Relaxed point defects in Cu2HgGeSeS3 (Cm)

Each is one defect in a periodic cell, named by the atoms that it adds and removes. Nearby atoms may have rearranged, and its site needn't be the most stable one. Unless it was free, the lattice is the bulk crystal's, which may come from another functional.

Hg in place of one S atom (Cu12Ge6Hg7S17Se6, charge -4), loosely relaxed in r2SCAN:
48
Lattice="3.8917 -7.877 -5.3233 4.0042 -7.877 5.317 -7.8959 -7.877 0.0063" pbc="T T T"
S -2.035 -13.691 -4.196
S 1.911 -9.675 -4.166
Hg 2.104 -11.949 -2.953
Ge 1.465 -15.586 -2.822
Ge -2.019 -11.958 -2.812
Ge 1.952 -7.936 -2.755
Hg 1.973 -4.364 -2.599
Hg -1.411 -15.974 -2.518
S 0.108 -7.863 -1.473
Se -0.122 -19.754 -1.437
Se 3.605 -15.734 -1.356
S 4.117 -11.854 -1.39
Se -0.098 -11.731 -1.414
Se -4.327 -7.878 -1.381
S -3.728 -11.896 -1.34
Se 3.84 -7.905 -1.332
Se -0.217 -3.898 -1.17
Cu -3.984 -9.968 -0.192
Cu -4.015 -5.793 -0.167
Cu 0.063 -21.769 -0.059
Hg 0.025 -15.694 -0.099
Cu 3.924 -13.723 -0.065
Cu 0.037 -9.654 -0.066
Cu 0.076 -6.105 -0.069
Cu 3.947 -17.702 0.027
Cu -3.906 -13.779 0.017
Cu 3.958 -9.971 -0.032
Cu 0.039 -1.825 0.017
Cu -0.139 -18.28 0.374
Cu -0.107 -13.139 0.453
S -2.042 -9.39 0.896
S -1.989 -6.049 0.907
S 1.958 -18.057 1.137
S 5.913 -14.138 1.052
S -5.909 -10.154 1.061
S 1.959 -9.896 1.123
S 1.968 -5.825 1.118
S 2.002 -13.394 1.2
S -2.136 -18.1 1.307
S -2.088 -13.484 1.332
Ge -2.15 -15.802 2.172
Hg -1.672 -11.296 2.414
Hg 1.85 -15.751 2.512
Ge 1.976 -4.01 2.465
Ge 2.023 -11.633 2.579
Hg 2.027 -7.863 2.893
S -3.687 -15.778 4.023
S 0.269 -11.704 4.031

Hg in place of one S atom (Cu12Ge6Hg7S17Se6, charge +1, atomic moments summing to 0.8 μB), loosely relaxed in r2SCAN:
48
Lattice="3.8917 -7.877 -5.3233 4.0042 -7.877 5.317 -7.8959 -7.877 0.0063" pbc="T T T"
S -1.942 -13.573 -4.197
S 1.917 -9.659 -4.17
Hg -2.275 -15.776 -3.012
Hg 2.107 -11.88 -2.844
Ge 1.909 -7.888 -2.78
Hg -5.862 -11.911 -2.693
Ge -1.979 -11.846 -2.722
Se -0.124 -19.674 -1.254
Se 3.727 -15.722 -1.291
S -3.732 -11.864 -1.303
Se -0.089 -11.84 -1.284
S 4.144 -11.803 -1.297
S 0.189 -7.881 -1.336
Se -4.101 -7.87 -1.239
Se 3.721 -7.873 -1.226
Se -0.149 -3.911 -1.233
Hg -0.173 -15.747 -1.013
Cu 0.126 -9.759 -0.053
Cu 0.112 -6.015 -0.051
Cu 0.084 -21.763 0.031
Cu 3.964 -17.767 -0.037
Cu -3.986 -13.694 0.021
Cu 3.997 -13.69 -0.027
Cu -3.832 -9.982 -0.039
Cu 3.927 -9.962 -0.003
Cu -3.834 -5.781 -0.031
Cu 0.048 -1.864 0.051
Cu -0.094 -17.986 0.418
Cu -0.083 -13.49 0.424
S -1.872 -9.669 1.036
S -1.87 -6.085 1.04
S 5.959 -13.995 1.127
S -5.823 -10.089 1.117
S 2.003 -17.94 1.176
S -2.077 -13.955 1.242
S 2.023 -13.555 1.183
S 1.997 -10.005 1.186
S 1.976 -5.723 1.204
S -2.091 -17.559 1.25
Ge -2.032 -7.874 2.471
Ge -1.968 -15.755 2.625
Hg 2.071 -15.754 2.583
Ge 2.013 -11.776 2.587
Hg -1.814 -11.688 2.57
Ge 1.997 -3.939 2.592
Hg 2.069 -7.879 2.677
S 0.271 -11.784 4.025
S -3.699 -15.762 4.064

Hg in place of one S atom (Cu12Ge6Hg7S17Se6, charge -1, atomic moments summing to 0.7 μB), relaxed in r2SCAN:
48
Lattice="3.8917 -7.877 -5.3233 4.0042 -7.877 5.317 -7.8959 -7.877 0.0063" pbc="T T T"
S -2.026 -13.699 -4.204
S 1.843 -9.666 -4.202
Hg 2.082 -11.922 -2.891
Ge -2.008 -11.997 -2.767
Hg -5.856 -11.944 -2.755
Ge 1.966 -7.886 -2.82
Hg -1.328 -15.882 -2.587
Se 3.902 -7.88 -1.461
S 4.121 -11.814 -1.361
S 0.193 -7.868 -1.416
Se -0.152 -19.711 -1.346
Se 3.495 -15.715 -1.334
S -3.76 -11.909 -1.324
Se -0.115 -11.878 -1.33
Se -4.157 -7.875 -1.325
Se -0.142 -3.853 -1.253
Hg 0.334 -15.713 -0.251
Cu -4.048 -13.798 -0.08
Cu 3.88 -13.681 -0.058
Cu -3.939 -9.993 -0.1
Cu 3.876 -9.897 -0.147
Cu 0.102 -9.743 -0.134
Cu 0.05 -6.012 -0.12
Cu -3.954 -5.775 -0.087
Cu 0.031 -21.772 -0.007
Cu 3.881 -17.739 -0.039
Cu 0.002 -1.834 0.07
Cu -0.19 -18.176 0.454
Cu -0.216 -13.308 0.551
S -1.931 -9.663 0.911
S -1.947 -6.071 0.931
S 5.872 -14.01 1.053
S -5.901 -10.086 1.101
S 1.981 -9.892 1.122
S 1.925 -5.772 1.129
S 1.942 -18.081 1.203
S -2.181 -17.582 1.214
S 1.957 -13.402 1.228
S -2.201 -13.942 1.263
Ge -2.362 -7.873 2.34
Hg 2.059 -15.767 2.459
Hg -1.807 -11.6 2.521
Ge 1.967 -3.96 2.484
Ge -2.064 -15.77 2.594
Ge 2.022 -11.628 2.576
Hg 1.867 -7.83 2.741
S -3.792 -15.771 4.028
S 0.249 -11.736 3.999

Hg in place of one Se atom (Cu12Ge6Hg7S18Se5, charge +2), relaxed in r2SCAN:
48
Lattice="3.8917 -7.877 -5.3233 4.0042 -7.877 5.317 -7.8959 -7.877 0.0063" pbc="T T T"
S -2.107 -13.6 -4.169
S 1.842 -9.65 -4.221
Hg -1.667 -15.746 -2.925
Ge 1.796 -7.866 -2.858
Hg 1.919 -11.8 -2.794
Ge -2.049 -11.812 -2.741
S 4.077 -11.791 -1.36
S 0.213 -15.755 -1.283
Se 3.767 -15.726 -1.278
S -3.843 -11.848 -1.345
S 0.157 -7.884 -1.297
Se -0.205 -19.664 -1.244
Se -0.215 -11.813 -1.242
Se -4.15 -7.894 -1.241
Se -0.213 -3.932 -1.24
Hg 3.873 -7.894 -1.15
Cu 3.903 -17.838 -0.091
Cu 3.886 -13.629 -0.057
Cu -0.041 -21.762 -0.012
Cu 0.026 -17.605 0.015
Cu 0.049 -13.891 -0.008
Cu -3.982 -9.998 -0.001
Cu -0.041 -9.731 -0.013
Cu -0.021 -6.039 -0.016
Cu -3.984 -5.838 0.034
Cu -0.046 -1.867 0.009
Cu 3.997 -10.217 0.232
Cu -3.857 -13.431 0.251
S 1.972 -17.937 1.149
S -1.971 -17.498 1.148
S 5.856 -13.963 1.08
S -5.978 -10.03 1.145
S 1.939 -10.044 1.141
S -2.017 -9.651 1.141
S -1.994 -6.099 1.142
S 1.955 -5.712 1.136
S -1.92 -13.99 1.167
S 1.958 -13.595 1.177
Hg 5.922 -11.842 2.541
Ge -1.955 -7.874 2.545
Hg 2.024 -15.776 2.568
Ge -2.003 -15.747 2.603
Hg -1.923 -11.782 2.592
Ge 1.948 -11.829 2.577
Hg 2.064 -7.893 2.582
Ge 1.973 -3.931 2.565
S -3.748 -15.758 4.027
S 0.2 -11.863 4.01

Hg in place of one Se atom (Cu12Ge6Hg7S18Se5, charge -2), loosely relaxed in r2SCAN:
48
Lattice="3.8917 -7.877 -5.3233 4.0042 -7.877 5.317 -7.8959 -7.877 0.0063" pbc="T T T"
S 1.822 -9.667 -4.265
S -2.122 -13.573 -4.204
Hg 1.866 -11.749 -2.853
Ge -2.081 -11.813 -2.848
Ge 5.766 -11.593 -2.798
Hg -1.882 -7.978 -2.679
Ge 2.12 -7.924 -2.705
Hg -2.525 -15.586 -2.224
S 0.164 -15.771 -1.441
Se 3.864 -15.751 -1.381
S -3.84 -11.744 -1.382
S 4.008 -11.75 -1.364
Se -0.284 -19.641 -1.269
Se -0.269 -11.822 -1.283
Se -4.136 -7.851 -1.26
S 0.142 -7.887 -1.31
Se -0.257 -3.944 -1.259
Hg 3.471 -7.892 -0.221
Cu 3.906 -17.832 -0.109
Cu 0.007 -17.553 -0.065
Cu -0.007 -13.96 -0.089
Cu 3.884 -13.668 -0.1
Cu -0.057 -21.752 -0.047
Cu -4.004 -9.925 0.024
Cu 0.033 -9.747 -0.016
Cu 0.035 -6.027 -0.01
Cu -0.031 -1.861 0.004
Cu -3.993 -5.866 0.105
Cu -3.844 -13.222 0.287
Cu 4.056 -10.405 0.404
S 5.833 -14.028 1.042
S 1.948 -17.899 1.079
S 1.922 -13.745 1.104
S -1.993 -9.651 1.127
S -1.899 -17.567 1.237
S -1.917 -13.932 1.208
S 1.905 -10.273 1.204
S -5.964 -9.846 1.157
S -1.964 -6.094 1.15
S 1.934 -5.501 1.177
Hg 2.129 -7.877 2.374
Hg 5.899 -12.035 2.544
Ge -1.995 -15.745 2.593
Ge 1.871 -12.027 2.575
Hg -1.967 -11.721 2.635
Ge -1.968 -7.874 2.554
S -3.755 -15.757 3.999
S 0.158 -11.918 4.04

Hg in place of one Se atom (Cu12Ge6Hg7S18Se5, charge -4), loosely relaxed in r2SCAN:
48
Lattice="3.8917 -7.877 -5.3233 4.0042 -7.877 5.317 -7.8959 -7.877 0.0063" pbc="T T T"
S 1.853 -9.657 -4.25
S -2.055 -13.516 -4.204
Hg 1.874 -11.783 -2.953
Ge -2.05 -11.754 -2.863
Ge 2.165 -7.952 -2.65
Hg -2.084 -7.914 -2.511
Hg -2.537 -15.674 -2.374
S 4.042 -11.84 -1.461
S 0.161 -15.75 -1.431
Se 3.81 -15.762 -1.392
S -3.821 -11.71 -1.443
S 0.123 -7.886 -1.383
Se -4.352 -7.845 -1.35
Se -0.166 -19.727 -1.342
Se -0.196 -11.73 -1.341
Se -0.229 -3.983 -1.22
Cu 0.044 -17.615 -0.157
Cu 0.122 -13.886 -0.157
Cu 3.913 -13.684 -0.104
Cu -3.971 -9.881 -0.064
Hg 3.695 -7.904 -0.134
Cu -0.025 -21.724 0.048
Cu 3.909 -17.792 -0.035
Cu 0.082 -9.686 -0.016
Cu 0.099 -6.089 -0.017
Cu -3.984 -5.885 -0.006
Cu 0.015 -1.942 0.057
Cu -3.814 -13.161 0.243
Cu 4.089 -10.494 0.298
S -1.766 -13.557 1.033
S -1.81 -17.884 1.142
S 1.954 -17.834 1.087
S 5.836 -14.107 1.067
S 1.986 -13.713 1.114
S -5.895 -9.993 1.128
S -1.986 -9.563 1.069
S -1.949 -6.109 1.094
S 1.979 -10.186 1.182
S 2.009 -5.644 1.157
Ge -2.313 -15.712 2.237
Hg 5.88 -12.082 2.499
Ge -5.928 -11.723 2.515
Ge -1.998 -7.848 2.526
Ge 1.922 -11.969 2.567
Hg -1.813 -11.629 2.565
Hg 2.218 -7.921 2.622
S 0.231 -11.856 4.072
S -3.779 -15.783 4.221

Hg in place of one Se atom (Cu12Ge6Hg7S18Se5, charge +1, atomic moments summing to 0.7 μB), loosely relaxed in r2SCAN:
48
Lattice="3.8917 -7.877 -5.3233 4.0042 -7.877 5.317 -7.8959 -7.877 0.0063" pbc="T T T"
S -2.111 -13.591 -4.176
S 1.831 -9.647 -4.246
Hg -1.691 -15.74 -2.893
Hg 1.909 -11.762 -2.836
Ge 1.893 -7.878 -2.797
Ge -2.06 -11.812 -2.741
S 4.057 -11.788 -1.373
Se -0.221 -19.659 -1.257
S 0.227 -15.755 -1.28
Se 3.762 -15.724 -1.28
S -3.843 -11.845 -1.332
Se -4.142 -7.884 -1.254
S 0.128 -7.892 -1.315
Se -0.215 -3.934 -1.251
Se -0.215 -11.816 -1.25
Hg -3.905 -15.763 -1.079
Cu 3.89 -17.831 -0.073
Cu 3.873 -13.623 -0.052
Cu -0.045 -21.754 -0.023
Cu 0.015 -17.606 0.01
Cu 0.029 -13.89 -0.007
Cu -3.99 -9.984 -0.007
Cu -0.033 -9.733 -0.009
Cu -0.022 -6.047 -0.023
Cu -3.992 -5.829 0.023
Cu -0.046 -1.867 -0.002
Cu 4.016 -10.23 0.242
Cu -3.857 -13.43 0.262
S 1.956 -17.94 1.146
S 5.84 -13.982 1.053
S -5.982 -10.029 1.139
S 1.948 -10.044 1.129
S -2.024 -9.648 1.145
S -2.004 -6.097 1.142
S 1.951 -5.712 1.124
S -1.95 -17.538 1.195
S -1.917 -13.977 1.198
S 1.943 -13.592 1.166
Hg 5.929 -11.924 2.53
Ge -1.958 -7.869 2.543
Ge -2 -15.757 2.601
Hg 2.047 -15.774 2.572
Hg -1.919 -11.771 2.604
Ge 1.941 -11.827 2.567
Hg 2.055 -7.893 2.583
Ge 1.947 -3.927 2.553
S -3.748 -15.754 4.021
S 0.198 -11.846 4.007

Hg in place of one Se atom (Cu12Ge6Hg7S18Se5, charge -1, atomic moments summing to 0.7 μB), relaxed in r2SCAN:
48
Lattice="3.8917 -7.877 -5.3233 4.0042 -7.877 5.317 -7.8959 -7.877 0.0063" pbc="T T T"
S 1.798 -9.674 -4.314
S -2.116 -13.561 -4.18
Hg 1.857 -11.727 -2.862
Ge -2.088 -11.792 -2.792
Ge 2.168 -7.914 -2.817
Hg -1.838 -7.909 -2.653
Hg -2.413 -15.685 -2.534
S 0.101 -15.761 -1.413
S 4.002 -11.761 -1.375
Se -0.27 -19.639 -1.254
Se 3.74 -15.735 -1.325
S -3.845 -11.784 -1.334
Se -0.258 -11.81 -1.259
S 0.238 -7.897 -1.324
Se -0.237 -3.962 -1.252
Se -4.124 -7.856 -1.246
Hg 3.673 -7.894 -0.398
Cu 3.832 -17.823 -0.071
Cu -0.005 -13.946 -0.07
Cu 3.83 -13.636 -0.072
Cu -0.045 -21.745 -0.037
Cu -0.012 -17.548 -0.04
Cu -3.999 -9.941 0.026
Cu 0.023 -9.726 -0.004
Cu -0.001 -6.068 -0.009
Cu -0.038 -1.885 -0.002
Cu -4.007 -5.821 0.063
Cu -3.846 -13.285 0.318
Cu 4.049 -10.369 0.365
S 5.811 -14.008 0.989
S 1.909 -17.883 1.137
S 1.897 -13.662 1.142
S -5.975 -9.969 1.147
S -2.001 -9.634 1.126
S -1.999 -6.089 1.146
S -1.901 -13.936 1.229
S 1.935 -10.141 1.212
S 1.936 -5.635 1.179
S -1.906 -17.59 1.266
Hg 5.917 -12.067 2.548
Ge -2.032 -7.862 2.546
Ge -1.976 -15.756 2.597
Ge 1.892 -11.927 2.59
Hg -1.962 -11.713 2.622
Hg 2.064 -7.879 2.558
Ge 1.891 -3.836 2.552
S -3.729 -15.759 4.017
S 0.154 -11.863 4.031

Hg in place of one Se atom (Cu12Ge6Hg7S18Se5, charge -3, atomic moments summing to 0.7 μB), loosely relaxed in r2SCAN:
48
Lattice="3.8917 -7.877 -5.3233 4.0042 -7.877 5.317 -7.8959 -7.877 0.0063" pbc="T T T"
S 1.851 -9.658 -4.278
S -2.07 -13.522 -4.241
Ge -2.067 -11.776 -2.872
Hg 1.87 -11.746 -2.893
Ge 2.149 -7.957 -2.681
Hg -1.974 -7.948 -2.614
Hg -2.51 -15.575 -2.313
S 0.187 -15.768 -1.451
Se 3.88 -15.759 -1.415
S 4.038 -11.814 -1.417
S -3.835 -11.744 -1.438
S 0.144 -7.896 -1.355
Se -0.227 -19.673 -1.287
Se -0.248 -11.788 -1.315
Se -4.199 -7.868 -1.27
Se -0.228 -3.96 -1.26
Hg 3.591 -7.893 -0.201
Cu 3.925 -17.818 -0.11
Cu 0.034 -17.567 -0.098
Cu 0.065 -13.93 -0.145
Cu 3.902 -13.701 -0.095
Cu -0.034 -21.752 -0.016
Cu -3.977 -9.954 -0.012
Cu 0.061 -9.728 -0.027
Cu 0.073 -6.055 -0.036
Cu -3.953 -5.87 0.047
Cu 0.008 -1.894 0.012
Cu -3.818 -13.184 0.259
Cu 4.088 -10.448 0.329
S 5.846 -14.102 1.042
S 1.976 -17.855 1.069
S -1.836 -13.763 1.109
S 1.956 -13.733 1.108
S -5.922 -9.907 1.146
S -1.978 -9.606 1.091
S -1.931 -6.092 1.125
S -1.856 -17.698 1.189
S 1.951 -10.248 1.175
S 1.973 -5.552 1.154
Hg 2.219 -7.888 2.43
Ge -2.06 -15.724 2.475
Hg 5.886 -12.051 2.451
Ge -5.967 -11.648 2.523
Ge -1.952 -7.862 2.532
Ge 1.909 -11.999 2.563
Hg -1.901 -11.692 2.576
S 0.204 -11.896 4.03
S -3.757 -15.772 4.086

Hg in place of one Ge atom (Cu12Ge5Hg7S18Se6, charge -2), relaxed in r2SCAN:
48
Lattice="3.8917 -7.877 -5.3233 4.0042 -7.877 5.317 -7.8959 -7.877 0.0063" pbc="T T T"
S -2.051 -13.645 -4.173
S 1.948 -9.692 -4.095
Hg 2.064 -12.028 -2.829
Ge -2.014 -11.879 -2.757
Ge 1.922 -7.886 -2.771
Hg -1.835 -15.781 -2.623
S -3.782 -11.886 -1.336
Se -0.128 -11.88 -1.31
S 4.11 -11.796 -1.302
Se -4.153 -7.87 -1.277
S 0.176 -7.858 -1.342
Se 3.746 -7.871 -1.264
Se -0.205 -3.847 -1.296
Se -0.196 -19.685 -1.249
S 0.051 -15.769 -1.071
Se 3.844 -15.725 -1.059
Cu -4 -9.991 -0.067
Cu 0.048 -9.769 -0.116
Cu 0.043 -5.973 -0.087
Cu -4.016 -5.762 -0.058
Cu 0.012 -21.77 0
Cu -3.985 -13.709 0.03
Cu 3.916 -9.948 0.002
Cu 0.014 -1.824 0.034
Cu 3.992 -17.833 0.078
Cu -0.026 -17.673 0.104
Cu -0.054 -13.867 0.107
Cu 3.945 -13.618 0.053
S -1.981 -9.805 0.892
S -1.994 -5.989 0.891
S 1.935 -10.001 1.129
S 1.965 -17.968 1.167
S -2.059 -17.557 1.198
S -2.06 -13.959 1.229
S 5.938 -13.97 1.165
S 1.933 -13.551 1.168
S -5.923 -10.032 1.156
S 1.926 -5.721 1.159
Hg -1.93 -11.658 2.499
Hg -1.98 -7.905 2.537
Hg -1.893 -19.72 2.597
Ge -2.013 -15.759 2.563
Hg 2.049 -15.767 2.564
Ge 1.915 -11.764 2.557
Ge 1.958 -3.937 2.561
Hg 1.956 -7.892 2.69
S -3.727 -15.747 4.02
S 0.161 -11.751 3.985

Hg in place of one Ge atom (Cu12Ge5Hg7S18Se6, charge -1, atomic moments summing to 0.9 μB), relaxed in r2SCAN:
48
Lattice="3.8917 -7.877 -5.3233 4.0042 -7.877 5.317 -7.8959 -7.877 0.0063" pbc="T T T"
S -2.042 -13.646 -4.176
S 1.945 -9.69 -4.093
Hg 2.059 -12.008 -2.819
Ge -2.015 -11.883 -2.756
Ge 1.924 -7.887 -2.764
Hg -1.845 -15.781 -2.636
Se -0.195 -19.684 -1.254
S -3.787 -11.888 -1.336
Se -0.129 -11.876 -1.307
S 4.11 -11.801 -1.299
Se -4.152 -7.859 -1.269
S 0.174 -7.855 -1.333
Se 3.752 -7.871 -1.261
Se -0.201 -3.843 -1.287
S 0.053 -15.777 -1.091
Se 3.851 -15.719 -1.054
Cu -3.995 -9.984 -0.084
Cu 0.044 -9.768 -0.107
Cu 0.028 -5.943 -0.093
Cu -3.988 -5.73 -0.051
Cu 0.021 -21.763 -0.004
Cu -3.993 -13.708 0.03
Cu 3.912 -9.944 0.002
Cu 0.01 -1.818 0.037
Cu 3.988 -17.823 0.077
Cu -0.045 -17.665 0.101
Cu -0.064 -13.881 0.078
Cu 3.945 -13.618 0.065
S -1.985 -9.817 0.895
S -1.989 -5.986 0.909
S 1.936 -10.007 1.136
S 1.958 -17.967 1.17
S -2.059 -17.561 1.195
S -2.057 -13.966 1.22
S 5.945 -13.978 1.162
S 1.926 -13.56 1.169
S -5.919 -10.036 1.153
S 1.922 -5.727 1.168
Hg -1.933 -11.68 2.494
Hg -1.952 -7.934 2.534
Hg -1.892 -19.729 2.589
Ge -2.008 -15.759 2.568
Hg 2.048 -15.771 2.572
Ge 1.915 -11.778 2.557
Ge 1.955 -3.937 2.562
Hg 1.961 -7.899 2.685
S -3.73 -15.748 4.018
S 0.155 -11.737 3.983

Ge in place of one S atom (Cu12Ge7Hg6S17Se6, charge -2), loosely relaxed in r2SCAN:
48
Lattice="3.8917 -7.877 -5.3233 4.0042 -7.877 5.317 -7.8959 -7.877 0.0063" pbc="T T T"
Ge -2.054 -13.543 -4.551
S 1.89 -9.656 -4.135
Hg -1.93 -15.423 -2.972
Ge -2.095 -11.905 -2.833
Hg 1.878 -11.834 -2.667
Ge 1.906 -7.889 -2.705
Hg -5.79 -11.861 -2.649
S 0.162 -15.82 -1.253
Se 3.788 -15.747 -1.273
S 4.078 -11.838 -1.334
Se -4.13 -7.861 -1.256
S 0.132 -7.889 -1.289
Se -0.177 -3.943 -1.282
Se -0.266 -19.742 -1.244
Se -0.262 -11.787 -1.212
S -3.76 -11.734 -1.206
Se 3.742 -7.858 -1.228
Cu 4.015 -9.962 -0.053
Cu -0.181 -21.849 -0.012
Cu 3.969 -17.838 -0.009
Cu -0.041 -13.91 -0.031
Cu 3.897 -13.688 -0.005
Cu -3.921 -13.649 0.007
Cu -0.057 -9.735 0.042
Cu 0.05 -6.026 0.007
Cu -3.76 -5.764 0.016
Cu -0.031 -1.885 0.012
Cu 0.038 -17.684 0.058
Cu -3.979 -9.894 0.106
S 1.911 -13.585 1.138
S 1.984 -10.057 1.051
S 2.009 -17.865 1.181
S -1.983 -17.567 1.171
S -1.99 -13.992 1.183
S 5.818 -13.993 1.186
S -5.993 -10.023 1.182
S -2.013 -9.662 1.23
S -1.893 -6.115 1.195
S 1.978 -5.717 1.158
Hg 2.042 -15.76 2.548
Ge 1.992 -11.784 2.506
Hg 2.03 -7.931 2.488
Ge 1.929 -3.909 2.525
Ge -1.998 -15.783 2.574
Ge -2.017 -7.885 2.631
Hg -1.913 -11.853 2.703
S -3.792 -15.811 3.97
S 0.293 -11.815 3.992

Ge in place of one S atom (Cu12Ge7Hg6S17Se6, charge -1, atomic moments summing to 0.7 μB), loosely relaxed in r2SCAN:
48
Lattice="3.8917 -7.877 -5.3233 4.0042 -7.877 5.317 -7.8959 -7.877 0.0063" pbc="T T T"
Ge -2.082 -13.582 -4.56
S 1.882 -9.643 -4.133
Hg -1.894 -15.419 -2.94
Ge -2.051 -11.882 -2.813
Hg 1.911 -11.806 -2.661
Ge 1.922 -7.881 -2.702
Hg -5.826 -11.815 -2.637
Se -0.253 -19.712 -1.257
S 0.147 -15.813 -1.253
Se 3.756 -15.75 -1.25
S 4.082 -11.835 -1.315
Se -4.135 -7.925 -1.271
S 0.156 -7.873 -1.275
Se -0.189 -3.947 -1.257
S -3.754 -11.783 -1.242
Se -0.238 -11.783 -1.2
Se 3.775 -7.877 -1.244
Cu -0.232 -21.875 -0.159
Cu -3.744 -5.837 -0.157
Cu 3.938 -17.84 0.035
Cu -0.023 -13.913 -0.013
Cu -3.927 -13.677 0.002
Cu 3.927 -13.684 0.01
Cu 4 -9.955 -0.029
Cu 0.025 -6.014 0.036
Cu 0.036 -17.667 0.058
Cu -3.974 -9.958 0.094
Cu -0.031 -9.72 0.051
Cu -0.019 -1.909 0.055
S 1.988 -10.045 1.102
S 1.981 -17.85 1.21
S -1.98 -17.556 1.169
S -1.989 -13.989 1.179
S 5.86 -13.973 1.199
S 1.927 -13.572 1.153
S -5.969 -10.033 1.202
S -2.01 -9.642 1.208
S -1.951 -6.099 1.193
S 1.978 -5.714 1.157
Ge 1.99 -11.786 2.533
Hg 1.982 -7.896 2.513
Ge 1.917 -3.917 2.537
Ge -2.004 -15.777 2.56
Hg 2.086 -15.727 2.563
Hg -1.928 -11.838 2.636
Ge -2.029 -7.878 2.626
S -3.786 -15.87 3.963
S 0.252 -11.785 3.987

Ge in place of one Se atom (Cu12Ge7Hg6S18Se5, charge -2), loosely relaxed in r2SCAN:
48
Lattice="3.8917 -7.877 -5.3233 4.0042 -7.877 5.317 -7.8959 -7.877 0.0063" pbc="T T T"
S -2.067 -13.563 -4.19
S 1.874 -9.62 -4.197
Ge -2.046 -11.808 -2.817
Hg 2.01 -11.727 -2.776
Hg -5.87 -11.924 -2.732
Ge 2.048 -7.878 -2.644
Hg -2.297 -15.83 -2.498
S 0.175 -15.769 -1.381
Se -0.232 -19.681 -1.287
Se 3.807 -15.762 -1.306
S 4.079 -11.874 -1.287
Se -0.201 -11.798 -1.296
S -3.749 -11.749 -1.315
S 0.126 -7.879 -1.332
Se -4.15 -7.843 -1.269
Se -0.201 -3.924 -1.281
Ge 3.694 -7.86 -0.925
Cu -0.027 -13.92 -0.064
Cu -3.951 -13.613 -0.056
Cu 3.964 -9.989 -0.052
Cu -0.02 -21.775 0.001
Cu 3.934 -17.827 -0.008
Cu -0.025 -17.601 -0.036
Cu 3.921 -13.734 0.033
Cu -3.909 -9.912 0.023
Cu 0.032 -9.73 0.004
Cu 0.026 -6.018 -0.008
Cu -0.006 -1.857 0.012
Cu -3.952 -5.828 0.059
S 1.939 -17.888 1.11
S -1.984 -13.958 1.145
S 5.884 -14.008 1.127
S 1.906 -13.606 1.126
S -5.911 -10.056 1.09
S 1.994 -10.085 1.132
S 1.979 -5.679 1.125
S -1.983 -17.573 1.185
S -1.966 -9.657 1.168
S -1.961 -6.091 1.16
Ge -1.991 -15.757 2.538
Hg 2.08 -7.875 2.486
Ge 1.906 -3.908 2.528
Hg 2.066 -15.761 2.585
Hg -1.891 -11.835 2.624
Ge 1.923 -11.838 2.563
Ge -1.971 -7.869 2.564
S -3.731 -15.754 3.992
S 0.213 -11.845 4.062

Ge in place of one Se atom (Cu12Ge7Hg6S18Se5, charge -1, atomic moments summing to 0.7 μB), loosely relaxed in r2SCAN:
48
Lattice="3.8917 -7.877 -5.3233 4.0042 -7.877 5.317 -7.8959 -7.877 0.0063" pbc="T T T"
S -2.046 -13.597 -4.192
S 1.888 -9.629 -4.2
Ge -2.045 -11.839 -2.813
Hg 1.962 -11.767 -2.799
Ge 1.997 -7.886 -2.682
Hg -2.295 -15.819 -2.526
S 0.16 -15.758 -1.403
Se -0.232 -19.684 -1.273
Se 3.773 -15.743 -1.287
S -3.779 -11.826 -1.332
Se -0.212 -11.802 -1.281
S 4.077 -11.794 -1.321
Se -4.135 -7.872 -1.266
S 0.112 -7.871 -1.345
Se -0.209 -3.925 -1.271
Ge 3.706 -7.863 -0.945
Cu 0.014 -17.584 -0.062
Cu -0.01 -13.927 -0.069
Cu -0.002 -21.773 0
Cu 3.939 -17.828 -0.009
Cu 3.924 -13.669 -0.006
Cu -3.914 -9.964 -0.009
Cu 0.029 -9.72 -0.017
Cu 0.018 -6.026 -0.007
Cu -3.956 -5.819 0.016
Cu 0.009 -1.855 0.01
Cu -3.919 -13.613 0.08
Cu 4.008 -10.012 0.091
S 1.945 -17.919 1.115
S 5.889 -14.011 1.11
S 1.921 -13.597 1.118
S 1.968 -10.065 1.149
S -5.899 -10.046 1.1
S -1.968 -9.649 1.145
S -1.977 -6.091 1.138
S -1.929 -17.545 1.186
S -1.943 -13.959 1.176
S 1.952 -5.694 1.161
Ge -1.984 -7.864 2.547
Ge 1.926 -3.893 2.531
Ge -1.983 -15.751 2.565
Hg 2.053 -15.774 2.554
Hg 5.984 -11.927 2.565
Hg -1.913 -11.776 2.62
Ge 1.934 -11.844 2.552
Hg 2.061 -7.881 2.556
S -3.729 -15.754 3.997
S 0.214 -11.83 4.024

Ge in place of one Cu atom (Cu11Ge7Hg6S18Se6, charge +3), loosely relaxed in r2SCAN:
48
Lattice="3.8917 -7.877 -5.3233 4.0042 -7.877 5.317 -7.8959 -7.877 0.0063" pbc="T T T"
S 1.875 -9.675 -4.173
S -2.064 -13.64 -4.118
Hg 1.96 -11.87 -2.751
Ge -2.069 -11.738 -2.722
Ge 1.917 -7.96 -2.733
Hg -1.961 -16.016 -2.6
Se -0.16 -19.63 -1.299
S 0.156 -15.766 -1.29
S -3.802 -11.825 -1.297
Se -0.214 -11.815 -1.257
S 4.081 -11.802 -1.321
S 0.163 -7.871 -1.325
Se 3.705 -15.738 -1.219
Se -4.14 -7.886 -1.248
Se 3.747 -7.852 -1.238
Se -0.202 -3.932 -1.247
Ge 0.002 -21.691 -0.054
Cu 3.946 -17.84 -0.008
Cu 0.032 -13.889 -0.002
Cu -3.94 -13.669 0.013
Cu 3.972 -13.642 -0.017
Cu -3.946 -9.965 -0.001
Cu 3.932 -9.953 -0.015
Cu 0.014 -9.738 0.005
Cu -0.023 -6.028 0.005
Cu -3.988 -5.843 0.008
Cu -0.043 -1.864 0.013
Cu 0.007 -17.595 0.073
S 1.973 -17.91 1.144
S -2.031 -17.472 1.138
S -1.983 -13.939 1.127
S 5.93 -13.941 1.137
S 1.981 -13.586 1.146
S -5.944 -10.103 1.113
S 1.968 -10.056 1.138
S -2.006 -9.647 1.137
S -2.017 -6.117 1.139
S 1.952 -5.762 1.123
Ge -1.915 -15.692 2.528
Hg -1.689 -11.782 2.463
Hg 1.852 -7.927 2.495
Ge 1.861 -4.003 2.507
Hg 2.051 -15.733 2.569
Ge 1.96 -11.822 2.564
Ge -2.006 -7.879 2.561
Hg -1.91 -19.502 2.686
S -3.778 -15.758 4.021
S 0.243 -11.835 4.053
